Relaxed crystal structures

K2ZnCrF6 (P4/mmm), relaxed in r2SCAN+U:
{"group": "P4/mmm", "cell": {"a": 4.029, "c": 8.568}, "sites": [["K", "2h", 0.5, 0.5, 0.2659], ["Cr", "1a", 0, 0, 0], ["Zn", "1b", 0, 0, 0.5], ["F", "2f", 0, 0.5, 0], ["F", "2e", 0, 0.5, 0.5], ["F", "2g", 0, 0, 0.2645]]}

Cs2MgCrF6 (P4/mmm), relaxed in r2SCAN+U:
{"group": "P4/mmm", "cell": {"a": 4.134, "c": 9.049}, "sites": [["Cs", "2h", 0.5, 0.5, 0.2589], ["Cr", "1a", 0, 0, 0], ["Mg", "1b", 0, 0, 0.5], ["F", "2f", 0, 0.5, 0], ["F", "2e", 0, 0.5, 0.5], ["F", "2g", 0, 0, 0.2752]]}

CsCrF4 (P4/mmm), relaxed in r2SCAN+U:
{"group": "P4/mmm", "cell": {"a": 3.876, "c": 6.573}, "sites": [["Cs", "1d", 0.5, 0.5, 0.5], ["Cr", "1a", 0, 0, 0], ["F", "2f", 0, 0.5, 0], ["F", "2g", 0, 0, 0.2853]]}

Cs2CrF4 (Immm), relaxed in r2SCAN+U:
{"group": "Immm", "cell": {"a": 4.25, "b": 4.571, "c": 14.249}, "sites": [["Cs", "4i", 0, 0, 0.3544], ["Cr", "2a", 0, 0, 0], ["F", "2b", 0, 0.5, 0.5], ["F", "2d", 0.5, 0, 0.5], ["F", "4i", 0, 0, 0.1392]]}
